Relaxed structures: P-3m1 Pr2O3(01-11) on Fd-3m Ge(111)

2 cells of Pr2O3(01-11) on 4 of Ge(111), with [2-1-10] along [10-1]; the film is strained by +3.1% and +0.4% in the plane and −1.8% along its normal. The learned potential PET-MAD placed the film on the substrate, for up to three pairs of terminations. DFT then relaxed up to 6 Å on each side of the interface, with the rest of the substrate held and the rest of the film rigid, and the same atoms of each slab alone.

The interface (56 Ge, 4 H, 42 O and 28 Pr atoms), relaxed in r2SCAN+rVV10:
130
Lattice="4.0008 0 0 0 13.8592 0 0 0 57.6" pbc="T T F"
H 2.011 1.156 7.216
H 0.011 4.621 7.216
H 2.011 8.085 7.216
H 0.011 11.55 7.216
Ge 2.009 1.157 8.758
Ge 0.009 4.622 8.758
Ge 2.009 8.086 8.758
Ge 0.009 11.551 8.758
Ge 0.008 2.312 9.537
Ge 2.008 5.776 9.537
Ge 0.008 9.241 9.537
Ge 2.008 12.706 9.537
Ge 0.007 2.311 11.982
Ge 2.008 5.775 11.982
Ge 0.007 9.24 11.982
Ge 2.008 12.705 11.982
Ge 0.007 0 12.804
Ge 2.007 3.465 12.804
Ge 0.007 6.93 12.804
Ge 2.007 10.395 12.804
Ge 0 0 15.253
Ge 2 3.465 15.253
Ge 0 6.93 15.253
Ge 2 10.394 15.253
Ge 2 1.155 16.07
Ge 0 4.62 16.07
Ge 2 8.085 16.07
Ge 0 11.549 16.07
Ge 2 1.155 18.52
Ge 0 4.62 18.52
Ge 2 8.085 18.52
Ge 0 11.549 18.52
Ge 0 2.31 19.337
Ge 2 5.775 19.337
Ge 0 9.239 19.337
Ge 2 12.704 19.337
Ge 0 2.31 21.787
Ge 2 5.775 21.787
Ge 0 9.239 21.787
Ge 2 12.704 21.787
Ge 0 0 22.603
Ge 2 3.465 22.603
Ge 0 6.93 22.603
Ge 2 10.394 22.603
Ge 2.048 3.473 25.046
Ge 1.95 10.402 25.046
Ge 0.01 0.012 25.063
Ge 3.988 6.942 25.063
Ge 2.021 1.174 25.874
Ge 0.059 4.625 25.877
Ge 1.977 8.104 25.874
Ge 3.939 11.554 25.877
Ge 2.031 1.281 28.314
Ge 0.148 4.534 28.336
Ge 1.965 8.21 28.314
Ge 3.848 11.464 28.336
Ge 2.187 5.857 28.992
Ge 1.808 12.787 28.992
Ge 0.049 2.275 29.408
Ge 3.948 9.204 29.409
O 2.392 5.925 30.837
O 1.602 12.855 30.837
Pr 0.44 4.736 31.759
Pr 3.554 11.666 31.759
Pr 1.524 1.122 32.126
Pr 2.469 8.052 32.126
O 2.438 3.305 32.293
O 1.555 10.235 32.293
O 3.495 0.063 32.721
O 0.498 6.992 32.721
O 0.629 4.533 34.077
O 3.364 11.463 34.077
O 1.324 1.38 34.723
Pr 2.614 3.486 34.686
O 2.668 8.31 34.722
Pr 1.378 10.415 34.686
Pr 0.717 6.649 35.101
Pr 3.275 13.578 35.102
O 2.725 5.589 35.84
O 1.266 12.518 35.84
O 2.995 2.833 36.948
O 0.994 9.762 36.948
Pr 0.996 1.687 37.57
Pr 2.996 8.617 37.57
O 0.995 6.797 37.816
O 2.995 13.726 37.816
Pr 2.998 4.977 38.066
Pr 0.997 11.906 38.066
O 0.998 3.833 38.691
O 2.998 10.762 38.691
O 0.994 1.19 39.832
O 2.995 8.119 39.832
Pr 2.996 0.044 40.454
Pr 0.996 6.974 40.454
O 2.995 5.154 40.7
O 0.995 12.084 40.7
Pr 0.997 3.334 40.95
Pr 2.998 10.264 40.95
O 2.998 2.19 41.575
O 0.998 9.12 41.575
O 0.994 6.477 42.716
O 2.995 13.406 42.716
Pr 2.996 5.331 43.338
Pr 0.996 12.261 43.338
O 0.995 3.511 43.584
O 2.995 10.441 43.584
Pr 2.998 1.691 43.833
Pr 0.997 8.621 43.833
O 0.998 0.547 44.459
O 2.998 7.477 44.459
O 2.993 4.798 45.607
O 0.993 11.727 45.607
Pr 0.993 3.703 46.224
Pr 2.994 10.633 46.224
O 2.991 1.884 46.608
O 0.991 8.814 46.608
Pr 0.994 0.004 46.807
Pr 2.994 6.934 46.807
O 0.995 5.793 47.414
O 2.995 12.722 47.414
O 0.991 3.227 48.498
O 2.992 10.156 48.498
Pr 2.99 2.128 49.108
Pr 0.99 9.058 49.108
O 0.992 0.358 49.239
O 2.993 7.287 49.239
Pr 0.991 5.276 49.685
Pr 2.991 12.205 49.685
O 2.993 4.175 50.241
O 0.992 11.105 50.241

The strained slab of P-3m1 Pr2O3(01-11) alone (42 O and 28 Pr atoms), relaxed in r2SCAN+rVV10:
70
Lattice="4.0008 0 0 0 13.8592 0 0 0 33.6" pbc="T T F"
O 2.917 6.199 7.304
O 1.053 13.125 7.303
Pr 0.891 5.135 7.894
Pr 3.071 12.061 7.895
O 3.156 3.06 8.301
O 0.873 9.988 8.302
Pr 1.037 1.317 8.464
Pr 2.932 8.249 8.464
O 3.057 0.227 9.065
O 0.918 7.158 9.067
O 1.03 4.546 10.136
O 2.964 11.475 10.136
Pr 3.026 3.434 10.741
Pr 0.967 10.363 10.741
O 1.036 1.536 10.951
O 2.939 8.467 10.951
Pr 1.01 6.623 11.307
Pr 2.982 13.553 11.307
O 3.011 5.561 11.922
O 0.981 12.492 11.922
O 2.993 2.859 13.048
O 0.993 9.789 13.048
Pr 0.995 1.714 13.67
Pr 2.995 8.643 13.67
O 0.993 6.823 13.916
O 2.994 13.753 13.916
Pr 2.997 5.003 14.165
Pr 0.996 11.933 14.165
O 0.996 3.859 14.791
O 2.997 10.789 14.791
O 0.993 1.216 15.932
O 2.993 8.146 15.932
Pr 2.995 0.071 16.554
Pr 0.995 7 16.554
O 2.994 5.181 16.8
O 0.993 12.11 16.8
Pr 0.996 3.361 17.049
Pr 2.997 10.29 17.049
O 2.997 2.217 17.675
O 0.996 9.146 17.675
O 0.993 6.503 18.816
O 2.993 13.433 18.816
Pr 2.995 5.358 19.438
Pr 0.995 12.287 19.438
O 0.993 3.538 19.684
O 2.994 10.468 19.684
Pr 2.997 1.718 19.933
Pr 0.996 8.648 19.933
O 0.996 0.574 20.559
O 2.997 7.504 20.559
O 2.992 4.824 21.706
O 0.992 11.754 21.706
Pr 0.992 3.73 22.324
Pr 2.992 10.66 22.324
O 2.99 1.911 22.708
O 0.989 8.841 22.708
Pr 0.993 0.031 22.906
Pr 2.993 6.96 22.906
O 0.994 5.819 23.514
O 2.994 12.749 23.514
O 0.99 3.253 24.598
O 2.99 10.183 24.598
Pr 2.989 2.155 25.207
Pr 0.989 9.084 25.207
O 0.991 0.384 25.339
O 2.991 7.314 25.339
Pr 0.989 5.302 25.784
Pr 2.99 12.232 25.784
O 2.991 4.202 26.341
O 0.991 11.132 26.341
